Relaxed structures from a DFT study of Hf(NMe2)4 adsorbed on bare Al(111)

They can include metastable forms and reference structures, such as a clean host or a free molecule. Learned potentials proposed many of the starting structures, and made any amorphous part.

A slab (Al64C8H24HfN4), relaxed in r2SCAN+rVV10 with the first 32 atoms held:
101
Lattice="11.281 0 0 -5.6405 9.7697 0 0 0 31" pbc="T T F"
Al 0 1.628 5
Al 2.82 1.628 5
Al 5.641 1.628 5
Al 8.461 1.628 5
Al -1.41 4.071 5
Al 1.41 4.071 5
Al 4.23 4.071 5
Al 7.051 4.071 5
Al -2.82 6.513 5
Al 0 6.513 5
Al 2.82 6.513 5
Al 5.641 6.513 5
Al -4.23 8.956 5
Al -1.41 8.956 5
Al 1.41 8.956 5
Al 4.23 8.956 5
Al 1.41 0.814 7.303
Al 4.23 0.814 7.303
Al 7.051 0.814 7.303
Al 9.871 0.814 7.303
Al 0 3.257 7.303
Al 2.82 3.257 7.303
Al 5.641 3.257 7.303
Al 8.461 3.257 7.303
Al -1.41 5.699 7.303
Al 1.41 5.699 7.303
Al 4.23 5.699 7.303
Al 7.051 5.699 7.303
Al -2.82 8.141 7.303
Al 0 8.141 7.303
Al 2.82 8.141 7.303
Al 5.641 8.141 7.303
Al -0.003 0.005 9.624
Al 2.808 0.006 9.603
Al -1.41 2.442 9.62
Al 4.203 2.448 9.594
Al 7.043 2.444 9.597
Al 1.398 2.453 9.62
Al -0.002 4.923 9.628
Al 2.806 4.915 9.631
Al 5.621 4.894 9.591
Al 8.446 4.893 9.603
Al -4.239 7.345 9.59
Al -1.393 7.323 9.613
Al 4.199 7.331 9.619
Al -0.001 9.762 9.613
Al 2.804 9.756 9.642
Al 1.383 7.314 9.741
Al 2.815 1.64 11.935
Al 5.622 1.64 11.875
Al 8.457 1.64 11.941
Al -1.424 4.091 11.897
Al 1.396 4.114 11.931
Al 4.225 4.077 11.88
Al 7.034 4.079 11.916
Al -2.826 6.522 11.883
Al 5.642 6.525 11.87
Al -4.229 8.97 11.924
Al -1.406 8.961 11.881
Al 4.242 8.975 11.94
Al 0.008 1.645 11.967
Al 2.815 6.543 12.105
Al 1.413 8.95 12.065
Al -0.012 6.543 12.555
H 4.184 4.612 14.598
N -0.149 6.507 14.568
H 5.564 0.512 14.745
H 6.875 1.69 14.719
H 0.442 4.476 14.749
H 5.56 6.529 14.725
H -1.297 4.742 14.849
H -2.212 7.008 14.755
H -1.119 8.387 14.799
H 4.874 8.121 15.024
C -0.321 5.156 15.133
C -1.233 7.346 15.118
H 2.543 4.642 15.235
N 3.502 6.525 15.176
Hf 1.714 7.53 15.23
C 6.456 0.842 15.282
C 4.832 7.078 15.342
C 3.535 5.088 15.352
N 1.775 9.544 15.42
H 9.203 0.916 15.487
C 8.607 0.234 16.111
H -0.262 5.191 16.226
H -1.228 7.303 16.212
H 6.146 1.229 16.267
H 3.925 4.808 16.342
H 5.171 7.009 16.387
H 3.609 9.164 16.396
H 8.343 0.76 17.041
N 1.262 7.225 17.213
H 2.03 5.266 17.379
H 0.348 9.1 17.506
C 1.595 6.052 17.994
C 0.618 8.205 18.066
H 0.703 5.63 18.485
H -0.301 7.801 18.521
H 2.314 6.29 18.793
H 1.274 8.507 18.898

The free adsorbate (C8H24HfN4), relaxed in r2SCAN+rVV10:
37
C8H24HfN4
Hf -0.007 0.024 0.035
C -2.341 -1.693 1.352
N -0.954 -1.306 1.24
C -0.096 -2.081 2.115
H -2.488 -2.755 1.101
H -2.721 -1.549 2.374
H -2.956 -1.098 0.676
H -0.355 -1.941 3.174
H 0.953 -1.785 1.993
H -0.155 -3.159 1.9
C 1.225 -2.303 -1.494
N 1.459 -0.969 -0.982
C 2.801 -0.515 -1.268
H 1.938 -3.032 -1.076
H 0.218 -2.647 -1.236
H 1.323 -2.346 -2.589
H 2.967 0.486 -0.863
H 2.998 -0.477 -2.35
H 3.56 -1.18 -0.826
C -1.67 0.196 -2.573
N -1.379 0.764 -1.274
C -2.119 1.988 -1.046
H -2.736 -0.056 -2.675
H -1.094 -0.718 -2.734
H -1.421 0.892 -3.389
H -1.871 2.414 -0.07
H -1.896 2.749 -1.811
H -3.205 1.816 -1.069
C 0.878 1.76 2.56
N 0.77 1.543 1.137
C 1.304 2.649 0.368
H 0.461 0.912 3.107
H 1.925 1.885 2.875
H 0.336 2.664 2.876
H 1.181 2.471 -0.709
H 0.789 3.595 0.596
H 2.377 2.804 0.553

A slab (Al64C8H24HfN4), relaxed in rev-vdW-DF2 with the first 32 atoms held:
101
Lattice="11.4311 0 0 -5.7155 9.8996 0 0 0 31.4123" pbc="T T F"
Al 0 1.65 5.066
Al 2.857 1.65 5.066
Al 5.716 1.65 5.066
Al 8.573 1.65 5.066
Al -1.429 4.125 5.066
Al 1.429 4.125 5.066
Al 4.286 4.125 5.066
Al 7.145 4.125 5.066
Al -2.857 6.6 5.066
Al 0 6.6 5.066
Al 2.857 6.6 5.066
Al 5.716 6.6 5.066
Al -4.286 9.075 5.066
Al -1.429 9.075 5.066
Al 1.429 9.075 5.066
Al 4.286 9.075 5.066
Al 1.429 0.825 7.4
Al 4.286 0.825 7.4
Al 7.145 0.825 7.4
Al 10.002 0.825 7.4
Al 0 3.3 7.4
Al 2.858 3.3 7.4
Al 5.716 3.3 7.4
Al 8.573 3.3 7.4
Al -1.429 5.775 7.4
Al 1.429 5.775 7.4
Al 4.286 5.775 7.4
Al 7.145 5.775 7.4
Al -2.857 8.249 7.4
Al 0 8.249 7.4
Al 2.858 8.249 7.4
Al 5.716 8.249 7.4
Al 2.851 0 9.713
Al -1.423 2.49 9.747
Al 1.426 2.514 9.724
Al 4.289 2.478 9.733
Al 7.154 2.478 9.73
Al 2.824 4.933 9.731
Al 5.712 4.959 9.721
Al -4.241 7.397 9.739
Al 4.302 7.427 9.721
Al 0.004 9.891 9.73
Al 2.869 9.889 9.746
Al 5.72 9.881 9.715
Al -2.819 4.983 9.772
Al -1.44 7.375 9.774
Al 1.413 7.41 9.755
Al 0.038 4.929 9.875
Al 0.019 1.63 12.015
Al 2.839 1.678 12.04
Al 7.146 4.141 12.031
Al 2.87 6.579 12.028
Al -4.255 9.043 12.041
Al -1.434 9.083 12.022
Al 8.585 1.627 12.075
Al 5.727 1.652 12.096
Al 4.254 4.128 12.051
Al 5.756 6.589 12.05
Al 1.443 9.078 12.087
Al 4.309 9.053 12.099
Al -1.43 4.095 12.172
Al 0.012 6.615 12.185
Al 1.375 4.144 12.662
Al -2.802 6.578 12.664
H 8.427 3.086 14.738
N 1.299 4.148 14.653
N -2.714 6.577 14.658
H 0.344 2.245 14.836
H 2.652 5.79 14.832
H 1.438 7.649 14.792
H -1.702 8.452 14.823
H 2.131 2.195 14.927
H 7.315 4.977 14.856
Hf -0.725 5.34 14.942
H -3.483 8.555 14.943
H 3.394 4.191 15.083
H 6.627 6.598 15.114
C 1.231 2.778 15.21
C -2.598 7.945 15.212
C 2.481 4.794 15.263
C 7.523 5.968 15.283
H 9.219 1.885 15.782
C 8.816 2.919 15.752
C 1.084 7.765 15.828
H 0.65 8.783 15.912
N -1.587 3.89 16.09
N 0.104 6.748 16.17
H 1.187 2.807 16.312
H -2.533 7.914 16.313
H 2.347 4.903 16.355
H 7.667 5.856 16.374
H 7.965 2.966 16.463
H 1.966 7.723 16.501
C -1.092 3.642 17.438
C -0.354 6.931 17.54
H -0.784 2.585 17.556
H -0.217 4.266 17.674
H -0.678 7.977 17.709
H -1.21 6.282 17.775
H -1.871 3.843 18.202
H 0.451 6.718 18.273

A slab (Al64C8H24HfN4), relaxed in vdW-DF2 with the first 32 atoms held:
101
Lattice="11.5698 0 0 -5.7849 10.0198 0 0 0 31.7936" pbc="T T F"
Al 0 1.67 5.128
Al 2.892 1.67 5.128
Al 5.785 1.67 5.128
Al 8.678 1.67 5.128
Al -1.446 4.175 5.128
Al 1.446 4.175 5.128
Al 4.338 4.175 5.128
Al 7.231 4.175 5.128
Al -2.892 6.68 5.128
Al 0 6.68 5.128
Al 2.892 6.68 5.128
Al 5.785 6.68 5.128
Al -4.338 9.185 5.128
Al -1.446 9.185 5.128
Al 1.446 9.185 5.128
Al 4.338 9.185 5.128
Al 1.446 0.835 7.49
Al 4.338 0.835 7.49
Al 7.231 0.835 7.49
Al 10.124 0.835 7.49
Al 0 3.34 7.49
Al 2.892 3.34 7.49
Al 5.785 3.34 7.49
Al 8.678 3.34 7.49
Al -1.446 5.845 7.49
Al 1.446 5.845 7.49
Al 4.338 5.845 7.49
Al 7.231 5.845 7.49
Al -2.892 8.349 7.49
Al 0 8.349 7.49
Al 2.892 8.349 7.49
Al 5.785 8.349 7.49
Al 1.447 2.554 9.828
Al 2.85 4.985 9.834
Al 5.794 5.013 9.84
Al -4.289 7.486 9.831
Al 4.359 7.51 9.832
Al -5.772 10.001 9.827
Al -2.886 10.013 9.832
Al -1.416 2.538 9.896
Al 4.35 2.505 9.858
Al 7.261 2.501 9.863
Al -2.839 5.038 9.868
Al -1.444 7.457 9.87
Al 1.429 7.47 9.9
Al 0.021 10.002 9.861
Al 2.914 10.004 9.876
Al 0.022 4.994 10.099
Al 0.071 1.656 12.175
Al 2.89 1.695 12.19
Al 4.319 4.164 12.2
Al 7.282 4.221 12.184
Al 2.923 6.605 12.189
Al 5.861 6.667 12.189
Al -4.287 9.126 12.179
Al -1.45 9.147 12.174
Al 4.38 9.149 12.24
Al 5.826 1.66 12.264
Al 8.725 1.651 12.261
Al 1.479 9.16 12.261
Al -1.386 4.158 12.487
Al 0.034 6.643 12.481
Al -2.806 6.653 13.033
Al 1.431 4.163 13.065
N -2.745 6.652 15.039
N 1.382 4.149 15.065
H 1.57 7.702 15.138
H 0.41 2.245 15.24
H 8.648 3.093 15.151
H 7.44 5.026 15.233
H -1.775 8.558 15.228
Hf -0.685 5.404 15.325
H 2.771 5.77 15.256
H -3.545 8.628 15.339
H 2.18 2.174 15.365
H 3.483 4.173 15.518
H 6.721 6.621 15.485
C 1.289 2.76 15.629
C -2.656 8.041 15.608
C 2.588 4.787 15.687
C 7.618 6.011 15.66
H 9.417 1.927 16.232
C 9.003 2.946 16.17
C 1.209 7.862 16.153
H 0.8 8.884 16.201
N -1.551 3.951 16.53
N 0.185 6.867 16.517
H 1.219 2.792 16.721
H 7.755 5.901 16.743
H -2.596 8.005 16.701
H 8.136 2.995 16.848
H 2.449 4.903 16.769
H 2.07 7.816 16.837
C -1.098 3.727 17.916
C -0.273 7.106 17.899
H -0.591 8.15 18.029
H -0.776 2.685 18.058
H -0.252 4.368 18.17
H -1.122 6.47 18.155
H -1.905 3.923 18.639
H 0.53 6.914 18.626

A slab (Al64), relaxed in rev-vdW-DF2 with the first 32 atoms held:
64
Lattice="11.4311 0 0 -5.7155 9.8996 0 0 0 31.4123" pbc="T T F"
Al 0 1.65 5.066
Al 2.857 1.65 5.066
Al 5.716 1.65 5.066
Al 8.573 1.65 5.066
Al -1.429 4.125 5.066
Al 1.429 4.125 5.066
Al 4.286 4.125 5.066
Al 7.145 4.125 5.066
Al -2.857 6.6 5.066
Al 0 6.6 5.066
Al 2.857 6.6 5.066
Al 5.716 6.6 5.066
Al -4.286 9.075 5.066
Al -1.429 9.075 5.066
Al 1.429 9.075 5.066
Al 4.286 9.075 5.066
Al 1.429 0.825 7.4
Al 4.286 0.825 7.4
Al 7.145 0.825 7.4
Al 10.002 0.825 7.4
Al 0 3.3 7.4
Al 2.858 3.3 7.4
Al 5.716 3.3 7.4
Al 8.573 3.3 7.4
Al -1.429 5.775 7.4
Al 1.429 5.775 7.4
Al 4.286 5.775 7.4
Al 7.145 5.775 7.4
Al -2.857 8.249 7.4
Al 0 8.249 7.4
Al 2.858 8.249 7.4
Al 5.716 8.249 7.4
Al 2.843 0.008 9.751
Al 5.702 0.008 9.751
Al 8.559 0.008 9.751
Al 11.417 0.008 9.751
Al 1.415 2.483 9.751
Al 4.273 2.483 9.751
Al 7.131 2.483 9.751
Al 9.988 2.483 9.751
Al -0.014 4.958 9.751
Al 2.844 4.958 9.751
Al 5.702 4.958 9.751
Al 8.559 4.958 9.751
Al -1.443 7.433 9.751
Al 1.415 7.433 9.751
Al 4.273 7.433 9.751
Al 7.131 7.433 9.751
Al -0.02 1.661 12.113
Al 2.838 1.661 12.113
Al 5.697 1.661 12.113
Al 8.554 1.661 12.113
Al -1.448 4.136 12.113
Al 1.41 4.136 12.113
Al 4.268 4.136 12.113
Al 7.125 4.136 12.113
Al -2.877 6.611 12.113
Al -0.02 6.611 12.113
Al 2.839 6.611 12.113
Al 5.696 6.611 12.113
Al -4.306 9.085 12.113
Al -1.448 9.086 12.113
Al 1.409 9.086 12.113
Al 4.268 9.086 12.113

The free adsorbate (C8H24HfN4), relaxed in rev-vdW-DF2:
37
C8H24HfN4
Hf -0.002 -0.001 0
C -1.774 0.021 -2.448
N -1.762 0.241 -1.012
C -3.078 0.566 -0.498
H -2.465 -0.798 -2.736
H -2.093 0.927 -3.002
H -0.769 -0.254 -2.812
H -3.48 1.492 -0.958
H -3.042 0.716 0.591
H -3.811 -0.241 -0.703
C 2.311 -1.906 -1.026
N 0.926 -1.704 -0.648
C 0.129 -2.906 -0.826
H 2.407 -2.212 -2.089
H 2.889 -0.98 -0.892
H 2.791 -2.699 -0.417
H -0.926 -2.72 -0.56
H 0.491 -3.739 -0.19
H 0.148 -3.263 -1.876
C 1.092 2.653 -1.339
N 1.214 1.608 -0.342
C 2.353 1.819 0.535
H 0.217 2.476 -1.982
H 1.989 2.706 -1.99
H 0.971 3.653 -0.874
H 2.409 1.028 1.303
H 3.311 1.809 -0.023
H 2.292 2.791 1.066
C -0.727 1.06 2.732
N -0.379 -0.149 2.004
C -0.305 -1.307 2.872
H -0.747 1.933 2.057
H -1.727 0.983 3.206
H 0.002 1.282 3.538
H -0.03 -2.205 2.298
H 0.452 -1.174 3.672
H -1.274 -1.506 3.373

The free adsorbate (C8H24HfN4), relaxed in vdW-DF2:
37
C8H24HfN4
Hf 0 0.001 0
C -1.834 0.036 -2.491
N -1.786 0.247 -1.035
C -3.108 0.59 -0.494
H -2.536 -0.768 -2.762
H -2.155 0.945 -3.022
H -0.848 -0.243 -2.875
H -3.501 1.514 -0.944
H -3.051 0.736 0.586
H -3.843 -0.206 -0.689
C 2.348 -1.927 -1.003
N 0.934 -1.738 -0.652
C 0.157 -2.972 -0.852
H 2.466 -2.227 -2.056
H 2.905 -1 -0.855
H 2.816 -2.709 -0.387
H -0.898 -2.808 -0.61
H 0.523 -3.79 -0.213
H 0.209 -3.32 -1.895
C 1.114 2.662 -1.384
N 1.243 1.63 -0.347
C 2.401 1.882 0.526
H 0.246 2.462 -2.016
H 2.005 2.7 -2.029
H 0.987 3.664 -0.945
H 2.468 1.119 1.308
H 3.345 1.867 -0.038
H 2.329 2.862 1.022
C -0.73 1.065 2.81
N -0.392 -0.141 2.036
C -0.347 -1.336 2.889
H -0.735 1.949 2.166
H -1.725 0.983 3.273
H -0.005 1.245 3.618
H -0.086 -2.216 2.298
H 0.402 -1.234 3.69
H -1.318 -1.524 3.372

A slab (Al64), relaxed in vdW-DF2 with the first 32 atoms held:
64
Lattice="11.5698 0 0 -5.7849 10.0198 0 0 0 31.7936" pbc="T T F"
Al 0 1.67 5.128
Al 2.892 1.67 5.128
Al 5.785 1.67 5.128
Al 8.678 1.67 5.128
Al -1.446 4.175 5.128
Al 1.446 4.175 5.128
Al 4.338 4.175 5.128
Al 7.231 4.175 5.128
Al -2.892 6.68 5.128
Al 0 6.68 5.128
Al 2.892 6.68 5.128
Al 5.785 6.68 5.128
Al -4.338 9.185 5.128
Al -1.446 9.185 5.128
Al 1.446 9.185 5.128
Al 4.338 9.185 5.128
Al 1.446 0.835 7.49
Al 4.338 0.835 7.49
Al 7.231 0.835 7.49
Al 10.124 0.835 7.49
Al 0 3.34 7.49
Al 2.892 3.34 7.49
Al 5.785 3.34 7.49
Al 8.678 3.34 7.49
Al -1.446 5.845 7.49
Al 1.446 5.845 7.49
Al 4.338 5.845 7.49
Al 7.231 5.845 7.49
Al -2.892 8.349 7.49
Al 0 8.349 7.49
Al 2.892 8.349 7.49
Al 5.785 8.349 7.49
Al -1.423 2.495 9.87
Al 1.466 2.495 9.877
Al 4.356 2.495 9.868
Al 7.254 2.493 9.87
Al -2.867 4.997 9.879
Al 0.019 4.999 9.88
Al 2.911 4.997 9.877
Al 5.809 4.995 9.87
Al -4.311 7.499 9.871
Al -1.422 7.499 9.88
Al 1.467 7.499 9.87
Al 4.365 7.496 9.872
Al -5.756 10.006 9.872
Al -2.868 10.006 9.87
Al 0.022 10.006 9.87
Al 2.923 10.002 9.863
Al 0.046 1.646 12.286
Al 2.933 1.647 12.281
Al 5.832 1.643 12.276
Al 8.726 1.643 12.269
Al -1.407 4.154 12.294
Al 1.484 4.153 12.293
Al 4.378 4.151 12.281
Al 7.276 4.151 12.284
Al -2.85 6.655 12.292
Al 0.039 6.655 12.294
Al 2.936 6.652 12.286
Al 5.835 6.652 12.283
Al -4.29 9.156 12.283
Al -1.403 9.158 12.285
Al 1.494 9.156 12.269
Al 4.392 9.154 12.281
